Relaxed structures from a DFT study of the aqueous equilibrium [Bi(C3H4N2)(H2O)7]³⁺ ⇌ [Bi(C3H4N2)(OH)(H2O)5]²⁺ + H2O + H⁺; ligand, in any protonation state: imidazole

They can include metastable forms and fragments. Learned potentials proposed many of the starting structures.

A dissolved species (1 Bi, 3 C, 18 H, 2 N and 7 O atoms, charge +3, singlet), relaxed in B3LYP-D4 in a continuum of water:
31
pbc="F F F"
Bi 0.224 0.696 0.228
C -0.692 -3.631 -0.869
C 0 -2.654 -0.201
N -0.51 -1.425 -0.579
C -1.487 -1.648 -1.453
N -1.619 -2.971 -1.647
H -0.61 -4.714 -0.86
H 0.814 -2.745 0.512
H -2.097 -0.893 -1.944
O -0.34 1.534 -2.081
O -2.208 1.345 0.159
O -0.87 -0.441 2.207
O 1.962 -0.442 1.61
O 2.071 -0.053 -1.342
O 1.961 2.666 -0.134
O 0.179 2.265 2.389
H 2.85 -0.073 1.462
H 0.279 1.166 -2.735
H 2.101 2.873 -1.072
H -2.606 1.337 1.046
H -1.775 -0.748 2.03
H -0.439 3.007 2.279
H 2.273 -1.002 -1.286
H -2.298 -3.407 -2.27
H -0.953 0.223 2.913
H -1.225 1.277 -2.389
H 1.797 -0.354 2.564
H 2.91 0.399 -1.153
H 1.042 2.681 2.544
H 1.624 3.488 0.258
H -2.358 2.242 -0.186

A dissolved species (1 Bi, 3 C, 16 H, 2 N and 6 O atoms, charge +3, singlet), relaxed in B3LYP-D4 in a continuum of water:
28
pbc="F F F"
Bi -0.801 0.56 -0.288
C 2.372 -2.229 1.212
C 1.473 -1.209 1.372
N 0.821 -1.022 0.164
C 1.312 -1.905 -0.706
N 2.249 -2.644 -0.097
H 3.075 -2.688 1.901
H 1.248 -0.605 2.246
H 1.011 -2.02 -1.744
O -2.19 -1.187 0.929
O 0.388 0.837 -2.443
O -0.717 1.095 2.14
O -1.276 3.244 -0.365
O -1.593 -1.194 -1.92
O 1.198 1.962 0.072
H 2.78 -3.393 -0.541
H -1.763 -1.525 1.735
H -3.043 -0.828 1.225
H -0.212 0.997 -3.192
H 1.001 1.592 -2.429
H -0.466 2.017 2.315
H -1.575 0.963 2.58
H -1.957 3.514 0.272
H -1.599 3.559 -1.225
H -2.302 -1.728 -1.523
H -1.967 -0.822 -2.736
H 0.855 2.872 0.145
H 1.677 1.788 0.901

A dissolved species (1 Bi, 3 C, 14 H, 2 N and 5 O atoms, charge +3, singlet), relaxed in B3LYP-D4 in a continuum of water:
25
pbc="F F F"
Bi -1.165 -0.672 -0.467
C 2.327 1.288 1.44
C 1.155 0.585 1.483
N 0.71 0.426 0.179
C 1.59 1.018 -0.633
N 2.572 1.544 0.107
H 2.997 1.623 2.227
H 0.605 0.187 2.329
H 1.531 1.072 -1.716
O -1.184 1.034 -2.255
O -1.567 -0.986 1.972
O 0.268 -1.422 -2.346
O 0.268 -2.564 0.294
O -2.157 1.442 0.405
H -1.788 1.721 1.261
H -2.381 -0.546 2.272
H -0.213 -1.515 -3.186
H -1.403 0.679 -3.134
H -0.224 -3.403 0.328
H 3.374 2.052 -0.268
H 0.668 -2.291 -2.169
H -3.115 1.357 0.553
H -1.666 -1.923 2.215
H 0.633 -2.442 1.188
H -1.833 1.737 -2.079

A dissolved species (1 Bi, 3 C, 18 H, 2 N and 7 O atoms, charge +3, singlet), relaxed in B3LYP-D4 in a continuum of water:
31
pbc="F F F"
Bi 0.293 0.611 0.251
C -1.784 -3.128 -1.315
C -1.761 -1.823 -0.897
N -0.456 -1.492 -0.579
C 0.295 -2.568 -0.796
N -0.481 -3.571 -1.241
H -2.595 -3.767 -1.654
H -2.574 -1.109 -0.804
H 1.369 -2.645 -0.643
O -0.396 1.101 -2.135
O -2.076 1.395 0.312
O -0.824 -0.524 2.224
O 2.017 -0.672 1.556
O 2.235 0.055 -1.255
O 1.126 3.032 -0.433
O 0.321 2.116 2.466
H 2.899 -0.263 1.534
H -1.257 0.731 -2.394
H 1.817 3.008 -1.115
H -2.344 1.682 1.202
H -1.711 -0.871 2.032
H 0.025 3.023 2.289
H 3.061 0.484 -0.974
H -0.151 -4.504 -1.484
H -0.951 0.158 2.907
H -0.469 2.057 -2.29
H 1.784 -0.742 2.497
H 2.067 0.382 -2.155
H 1.216 2.212 2.832
H 1.539 3.471 0.329
H -2.233 2.158 -0.269

A dissolved species (1 Bi, 3 C, 20 H, 2 N and 8 O atoms, charge +3, singlet), relaxed in B3LYP-D4 in a continuum of water:
34
pbc="F F F"
Bi 0.029 -0.715 0.158
C 0.811 3.79 -0.321
C 0.991 2.569 0.277
N 0.229 1.634 -0.398
C -0.4 2.27 -1.381
N -0.068 3.574 -1.36
H 1.221 4.773 -0.105
H 1.606 2.301 1.131
H -1.082 1.825 -2.102
O 2.503 -0.374 -0.447
O -1.163 -2.257 1.975
O 0.376 -0.897 -2.34
O -2.336 -0.44 -0.681
O 1.331 -0.149 2.247
O 1.521 -2.849 0.692
O -0.863 -3.11 -0.839
O -1.334 0.706 1.875
H -0.413 4.279 -2.01
H 2.97 -0.002 0.32
H 2.631 0.276 -1.157
H -2.128 -2.148 1.97
H -0.89 -1.995 2.869
H 0.851 -0.143 -2.729
H -0.455 -0.96 -2.838
H -2.463 -0.729 -1.6
H -2.664 0.474 -0.649
H 0.696 0.26 2.861
H 1.651 -0.952 2.692
H 1.005 -3.511 0.199
H 2.36 -2.773 0.209
H -1.026 -3.119 -1.795
H -1.705 -3.376 -0.436
H -1.678 1.539 1.513
H -2.114 0.226 2.199

A dissolved species (1 Bi, 3 C, 18 H, 2 N and 7 O atoms, charge +3, singlet), relaxed in B3LYP-D4 in a continuum of water:
31
pbc="F F F"
Bi 0.286 0.619 0.252
C -1.786 -3.118 -1.322
C -1.763 -1.811 -0.911
N -0.461 -1.483 -0.581
C 0.289 -2.563 -0.783
N -0.486 -3.565 -1.231
H -2.596 -3.756 -1.666
H -2.575 -1.093 -0.831
H 1.36 -2.643 -0.617
O -0.406 1.113 -2.135
O -2.084 1.402 0.315
O -0.828 -0.533 2.218
O 2.007 -0.669 1.552
O 2.225 0.057 -1.255
O 1.138 3.036 -0.437
O 0.321 2.124 2.464
H 2.894 -0.273 1.517
H -1.272 0.753 -2.392
H 1.814 3.008 -1.134
H -2.35 1.688 1.206
H -1.696 -0.919 2.012
H 0.206 3.066 2.261
H 3.054 0.478 -0.972
H -0.157 -4.501 -1.466
H -0.998 0.135 2.904
H -0.471 2.071 -2.289
H 1.78 -0.723 2.496
H 2.06 0.389 -2.154
H 1.171 2.07 2.93
H 1.568 3.476 0.314
H -2.242 2.167 -0.265

A dissolved species with 12 outer waters (1 Bi, 3 C, 42 H, 2 N and 19 O atoms, charge +3, singlet), relaxed in B3LYP-D4 in a continuum of water:
67
pbc="F F F"
Bi -0.905 -0.123 0.031
C -3.012 -4.189 0.123
C -2.99 -2.822 0.221
N -1.745 -2.371 -0.179
C -1.026 -3.442 -0.504
N -1.764 -4.552 -0.336
H -3.789 -4.919 0.33
H -3.769 -2.14 0.544
H 0.004 -3.448 -0.85
O -1.434 0.716 -2.298
O -3.426 0.191 -0.095
O -1.651 -0.402 2.466
O 0.764 -1.43 1.415
O 0.577 -1.145 -1.658
O 1.212 1.489 -0.062
O -1.518 2.357 1.094
H 1.579 -1.666 0.896
H -2.288 1.213 -2.311
H 2.103 1.117 -0.278
H -3.726 0.53 0.779
H -1.691 -1.352 2.736
H -1.62 3.001 0.353
H 1.361 -1.576 -1.233
H -1.446 -5.502 -0.524
H -2.508 0.037 2.659
H -0.761 1.384 -2.529
H 1.041 -0.864 2.17
H 0.965 -0.488 -2.288
H -0.713 2.634 1.585
H 1.285 1.977 0.792
H -3.642 0.915 -0.728
O 0.927 2.708 2.344
H 1.376 3.447 2.78
H 0.963 1.936 2.961
O -1.791 3.958 -1.127
H -1.779 4.926 -1.09
H -0.97 3.686 -1.607
O 0.753 0.316 3.57
H 0.914 0.073 4.494
H -0.201 0.14 3.398
O -3.682 1.372 2.369
H -4.316 1.904 2.873
H -2.978 1.979 2.035
O -0.961 -2.973 3.023
H -1.447 -3.692 2.592
H -0.271 -2.705 2.379
O 4.325 -4.203 -0.584
H 4.306 -4.797 0.184
H 4.052 -4.762 -1.329
O 3.544 0.469 -1.05
H 3.184 0.544 -1.96
H 4.39 0.975 -1.03
O -3.678 2.199 -1.929
H -4.336 2.46 -2.59
H -3.148 3.001 -1.7
O 0.506 2.889 -2.238
H 1.11 3.614 -2.463
H 0.838 2.501 -1.383
O 1.876 0.642 -3.28
H 1.95 0.505 -4.236
H 1.418 1.502 -3.158
O 5.92 1.844 -0.871
H 5.837 2.799 -1.017
H 6.587 1.557 -1.516
O 2.739 -1.985 -0.271
H 3.315 -2.778 -0.384
H 3.258 -1.18 -0.513

A dissolved species with 12 outer waters (1 Bi, 3 C, 38 H, 2 N and 17 O atoms, charge +3, singlet), relaxed in B3LYP-D4 in a continuum of water:
61
pbc="F F F"
Bi -1.112 -0.168 0.069
C 2.909 1.642 0.589
C 1.655 1.317 1.034
N 0.966 0.749 -0.024
C 1.786 0.73 -1.079
N 2.962 1.265 -0.736
H 3.752 2.104 1.094
H 1.205 1.447 2.012
H 1.543 0.34 -2.062
O -1.857 1.699 -1.387
O -0.38 -0.81 2.348
O -0.588 -0.643 -2.288
O 0.23 -2.276 0.029
O -1.485 1.782 1.51
H -2.25 2.324 1.192
H -0.882 -0.351 3.066
H -1.344 -0.453 -2.895
H -2.284 1.346 -2.206
H 0.334 -2.735 -0.84
H 3.781 1.341 -1.373
H -0.184 -1.513 -2.522
H -1.666 1.535 2.452
H -0.422 -1.781 2.515
H -0.027 -2.931 0.724
H -2.524 2.267 -0.929
O 5.178 1.371 -2.451
H 5.575 0.496 -2.593
H 4.994 1.704 -3.344
O 2.904 -2.042 0.679
H 3.131 -1.187 1.078
H 1.936 -1.994 0.495
O -3.468 3.128 0.262
H -4.402 2.822 0.402
H -3.495 4.097 0.25
O 2.478 -3.951 2.681
H 2.751 -3.27 2.021
H 2.839 -3.642 3.526
O 0.819 -2.944 -2.502
H 1.789 -2.733 -2.456
H 0.723 -3.748 -3.033
O -1.72 0.819 4.03
H -1.191 1.25 4.749
H -2.579 0.593 4.417
O -0.228 1.997 5.969
H 0.107 2.869 5.703
H 0.569 1.484 6.177
O -2.691 0.384 -3.626
H -2.54 0.791 -4.518
H -3.558 -0.047 -3.666
O -0.182 -3.536 2.356
H 0.751 -3.789 2.583
H -0.756 -4.257 2.655
O -6.012 2.252 0.65
H -6.333 1.703 -0.083
H -6.092 1.684 1.433
O 3.404 -2.215 -2.068
H 3.344 -2.096 -1.091
H 3.574 -1.327 -2.416
O -2.236 1.51 -6.061
H -2.046 2.46 -5.998
H -1.455 1.134 -6.497

A dissolved species (1 Bi, 3 C, 13 H, 2 N and 5 O atoms, charge +2, singlet), relaxed in B3LYP-D4 in a continuum of water:
24
pbc="F F F"
Bi -1.032 0.373 0.15
C 2.758 -1.344 1.977
C 1.584 -0.638 2.013
N 1.052 -0.611 0.737
C 1.879 -1.285 -0.056
N 2.919 -1.739 0.666
H 3.478 -1.595 2.75
H 1.092 -0.152 2.852
H 1.752 -1.456 -1.122
O -1.382 -2.042 -0.49
O -0.089 0.578 -1.73
O -3.236 0.102 -1.247
O 0.384 2.254 1.026
O -2.048 2.744 -0.408
H -0.724 0.945 -2.368
H -1.049 -2.656 0.187
H -3.294 -0.786 -1.635
H 1.275 2.288 0.639
H -1.795 3.04 -1.298
H -3.019 2.721 -0.42
H 3.696 -2.285 0.296
H -0.883 -2.26 -1.296
H -0.041 3.093 0.778
H -3.276 0.712 -2.002

A dissolved species (1 Bi, 3 C, 11 H, 2 N and 4 O atoms, charge +2, singlet), relaxed in B3LYP-D4 in a continuum of water:
21
pbc="F F F"
Bi 0.123 -1.322 -0.451
C -1.564 1.522 -0.784
C -1.838 2.713 -0.164
N -1.103 2.71 1.002
C -0.412 1.562 1.082
N -0.672 0.82 0.008
H -1.934 1.125 -1.725
H -2.477 3.546 -0.443
H 0.251 1.295 1.901
O 1.965 -3.125 -0.884
O 1.583 0.03 -1.882
O 1.389 -0.903 1.182
O -1.449 -2.068 1.331
H -1.08 3.455 1.698
H 1.9 -3.514 -1.771
H 2.87 -2.775 -0.827
H 2.259 -0.507 -2.331
H 2.075 0.71 -1.388
H 1.98 -1.656 1.352
H -1.499 -1.44 2.073
H -2.364 -2.177 1.021

A dissolved species (1 Bi, 3 C, 9 H, 2 N and 3 O atoms, charge +2, singlet), relaxed in B3LYP-D4 in a continuum of water:
18
pbc="F F F"
Bi -1.17 0.899 -1.256
C 1.69 0.781 0.324
C 2.358 0.093 1.3
N 1.499 -0.901 1.722
C 0.356 -0.822 1.03
N 0.445 0.194 0.169
H 2.001 1.636 -0.27
H 3.35 0.22 1.725
H -0.498 -1.484 1.156
O -2.047 -0.996 -0.992
O 0.366 -0.197 -2.809
O -2.19 1.573 0.87
H 1.694 -1.593 2.446
H -2.989 -0.956 -1.232
H 0.109 -0.072 -3.74
H 0.413 -1.161 -2.677
H -3.076 1.958 0.747
H -2.311 0.831 1.489

A dissolved species (1 Bi, 3 C, 13 H, 2 N and 5 O atoms, charge +2, singlet), relaxed in B3LYP-D4 in a continuum of water:
24
pbc="F F F"
Bi -0.109 -0.794 0.675
C 0.953 1.087 -3.332
C 0.954 0.083 -2.399
N 0.231 0.508 -1.3
C -0.199 1.739 -1.556
N 0.221 2.115 -2.777
H 1.397 1.161 -4.321
H 1.416 -0.901 -2.437
H -0.798 2.361 -0.894
O -2.343 -0.708 -0.456
O -2.032 -1.629 2.229
O -0.698 0.96 1.696
O 1.076 -1.377 2.99
O 2.235 0.069 0.843
H 0.026 3.015 -3.214
H -2.326 -0.982 -1.389
H -2.959 -1.314 -0.011
H -2.178 -0.992 2.948
H -1.786 -2.456 2.676
H -0.15 1.721 1.44
H 0.937 -2.306 3.239
H 0.678 -0.864 3.713
H 2.667 -0.402 1.577
H 2.787 -0.092 0.059

A dissolved species (1 Bi, 3 C, 13 H, 2 N and 5 O atoms, charge +2, singlet), relaxed in B3LYP-D4 in a continuum of water:
24
pbc="F F F"
Bi -0.258 0.168 -1.21
C 0.746 -0.097 3.042
C 0.501 0.638 1.905
N 0.287 -0.279 0.89
C 0.408 -1.515 1.461
N 0.686 -1.445 2.753
H 0.963 0.268 4.046
H 0.464 1.71 1.733
H 0.286 -2.434 0.891
O 2.231 0.17 -1.461
O -2.103 -1.477 -0.756
O -2.083 1.548 -0.163
O 0.539 -2.13 -1.716
O 0.561 2.477 -0.745
H 2.673 0.654 -0.742
H -2.903 1.495 -0.683
H -2.404 -1.461 0.169
H 1.321 -2.131 -2.294
H -0.183 3.095 -0.642
H -2.894 -1.271 -1.284
H -0.134 -2.664 -2.171
H -2.326 1.244 0.729
H 1.102 2.828 -1.473
H 2.518 0.61 -2.28

A dissolved species (1 Bi, 3 C, 15 H, 2 N and 6 O atoms, charge +2, singlet), relaxed in B3LYP-D4 in a continuum of water:
27
pbc="F F F"
Bi 0.75 0.619 0.032
C -1.941 -3.05 -0.395
C -0.724 -2.421 -0.334
N -0.94 -1.067 -0.156
C -2.256 -0.877 -0.11
N -2.885 -2.056 -0.253
H -2.213 -4.094 -0.524
H 0.276 -2.84 -0.403
H -2.765 0.075 0.019
O 3.21 1.029 0.909
O -1.289 1.596 1.718
O 1.929 -0.575 -1.296
O 2.125 2.601 -1.23
O 1.261 -1.034 1.848
O -0.614 1.366 -1.956
H 3.444 1.8 0.362
H -0.901 2.239 2.332
H -0.288 2.227 -2.269
H 1.712 3.477 -1.167
H 1.924 -0.694 2.472
H 1.379 -1.087 -1.91
H -1.687 0.92 2.289
H -3.896 -2.185 -0.253
H 3.234 1.351 1.825
H -1.557 1.504 -1.761
H 2.226 2.438 -2.182
H 0.486 -1.262 2.391

A dissolved species with 12 outer waters (1 Bi, 3 C, 37 H, 2 N and 17 O atoms, charge +2, singlet), relaxed in B3LYP-D4 in a continuum of water:
60
pbc="F F F"
Bi 1.151 -0.905 -0.295
C 1.408 0.543 -4.625
C 1.216 -0.408 -3.656
N 1.281 0.206 -2.42
C 1.506 1.497 -2.63
N 1.586 1.732 -3.952
H 1.429 0.481 -5.71
H 1.035 -1.475 -3.759
H 1.617 2.261 -1.865
O -0.947 -1.247 -1.474
O -0.631 -1.945 1.445
O 0.49 0.985 0.451
O 2.252 -1.178 2.167
O 3.349 0.186 -0.452
H 1.749 2.643 -4.378
H -1.424 -0.427 -1.772
H -1.629 -1.786 -0.998
H -0.897 -1.154 1.979
H -0.131 -2.544 2.041
H 1.226 1.426 0.945
H 2 -2.087 2.444
H 1.814 -0.585 2.826
H 3.948 0.118 0.331
H 3.853 -0.09 -1.259
O -2.871 -2.539 -0.031
H -2.208 -2.436 0.688
H -3.418 -1.719 -0.004
O -1.202 0.48 2.49
H -2.121 0.828 2.375
H -0.68 0.78 1.701
O -6.846 -0.227 -0.961
H -7.014 -0.844 -1.691
H -7.217 0.616 -1.267
O -3.772 1.303 2.065
H -3.971 0.841 1.21
H -3.873 2.247 1.873
O -1.056 2.81 -0.739
H -1.611 3.175 -0.033
H -0.453 2.16 -0.286
O 4.595 0.119 1.94
H 5.448 -0.299 2.13
H 3.896 -0.529 2.194
O 4.609 -0.474 -2.775
H 5.065 -1.33 -2.78
H 3.934 -0.554 -3.468
O 1.071 0.592 3.92
H 1.06 0.496 4.883
H 0.129 0.603 3.62
O -2.396 0.929 -2.089
H -2.586 1.185 -3.004
H -1.944 1.707 -1.661
O 1.109 -3.605 2.874
H 1.332 -4.446 2.444
H 1.011 -3.817 3.816
O -4.187 -0.102 -0.224
H -5.122 -0.123 -0.535
H -3.657 0.296 -0.952
O 2.419 2.176 2.072
H 2.009 1.747 2.854
H 3.267 1.708 1.969

A dissolved species with 12 outer waters (1 Bi, 3 C, 39 H, 2 N and 18 O atoms, charge +2, singlet), relaxed in B3LYP-D4 in a continuum of water:
63
pbc="F F F"
Bi -0.442 0.465 -0.023
C -2.777 -3.486 0.11
C -1.637 -2.725 0.154
N -1.99 -1.395 0.044
C -3.313 -1.345 -0.061
N -3.818 -2.592 -0.027
H -2.938 -4.56 0.156
H -0.602 -3.04 0.251
H -3.917 -0.448 -0.165
O 1.627 1.664 1.024
O -2.298 1.713 1.636
O 0.947 -0.954 -0.926
O 0.249 2.117 -2.036
O -0.005 -0.723 2.037
O -2.107 0.802 -2.032
H 2.322 1.973 0.388
H -1.646 2.4 1.92
H -1.602 1.552 -2.399
H 0.784 2.931 -1.875
H 0.893 -0.578 2.42
H 0.512 -1.352 -1.708
H -2.364 1.077 2.386
H -4.807 -2.827 -0.085
H 2.089 1.027 1.618
H -2.896 1.207 -1.58
H 0.667 1.644 -2.796
H -0.689 -0.508 2.724
O -0.674 -1.302 -3.257
H -1.118 -1.974 -3.794
H -1.381 -0.715 -2.919
O -2.119 -0.204 3.612
H -2.044 0.043 4.546
H -2.609 -1.066 3.591
O 4.887 -1.933 -1.254
H 4.966 -2.697 -1.845
H 4.187 -2.181 -0.604
O 3.159 0.078 -2.1
H 2.359 -0.27 -1.622
H 3.851 -0.605 -1.941
O 1.267 0.567 -4.093
H 0.62 -0.151 -3.919
H 2.062 0.313 -3.575
O -3.372 -2.604 3.377
H -3.31 -3.167 4.165
H -2.894 -3.096 2.689
O -0.198 3.372 2.27
H 0.531 2.866 1.843
H -0.183 4.245 1.849
O 1.853 4.302 -1.601
H 1.587 4.832 -0.835
H 2.58 3.72 -1.274
O 2.637 -0.406 2.484
H 3.206 -0.522 3.259
H 2.842 -1.14 1.85
O 2.784 -2.258 0.501
H 2.489 -3.144 0.757
H 2.035 -1.861 -0.029
O 3.562 2.353 -0.758
H 3.513 1.513 -1.296
H 4.469 2.417 -0.423
O -4.031 1.895 -0.479
H -3.476 1.927 0.337
H -4.278 2.813 -0.665

A dissolved species with 12 outer waters (1 Bi, 3 C, 41 H, 2 N and 19 O atoms, charge +2, singlet), relaxed in B3LYP-D4 in a continuum of water:
66
pbc="F F F"
Bi 0.445 -0.039 0.172
C -2.81 -3.252 -0.18
C -1.496 -2.855 -0.166
N -1.458 -1.489 0.022
C -2.717 -1.07 0.119
N -3.558 -2.11 0.001
H -3.267 -4.231 -0.301
H -0.592 -3.448 -0.272
H -3.036 -0.041 0.269
O 2.582 0.3 1.691
O -1.05 0.636 2.374
O 1.597 -1.44 -1.041
O 1.928 1.804 -1.131
O 0.864 -1.859 1.862
O -0.874 0.718 -1.844
H 3.317 -0.021 1.125
H -0.46 1.106 3.02
H -0.272 1.06 -2.549
H 1.59 2.654 -0.756
H 1.24 -2.659 1.395
H 1.373 -1.397 -1.998
H -1.301 -0.218 2.798
H -4.594 -2.052 0.033
H 2.673 1.276 1.792
H -1.346 -0.043 -2.276
H 2.908 1.801 -0.983
H 1.602 -1.474 2.367
O -1.724 3.07 -0.544
H -2.261 2.805 0.242
H -1.553 2.236 -1.029
O -6.383 -1.982 0.057
H -6.75 -1.617 0.878
H -6.754 -1.424 -0.644
O 4.628 1.669 -0.808
H 5.094 1.823 -1.644
H 4.623 0.689 -0.688
O 1.822 -3.754 0.243
H 2.762 -3.956 0.365
H 1.795 -2.978 -0.383
O 0.938 -1.302 -3.768
H 1.484 -1.75 -4.431
H 1.075 -0.335 -3.903
O 1.084 1.42 -3.618
H 1.554 1.681 -2.781
H 1.095 2.188 -4.207
O 0.737 3.931 0.078
H -0.208 3.66 -0.106
H 0.827 4.841 -0.24
O 2.304 2.989 2.122
H 1.75 3.401 1.416
H 2.999 3.632 2.33
O -1.477 -1.937 3.342
H -2.173 -2.379 2.832
H -0.652 -2.103 2.834
O 0.63 1.966 4.038
H 0.192 2.681 4.524
H 1.251 2.417 3.416
O -3.08 2.305 1.72
H -3.884 1.793 1.547
H -2.403 1.641 2.009
O -1.776 -1.393 -3.294
H -1.999 -2.18 -2.772
H -0.837 -1.525 -3.563
O 4.115 -0.935 -0.272
H 3.231 -1.196 -0.654
H 4.636 -1.746 -0.185
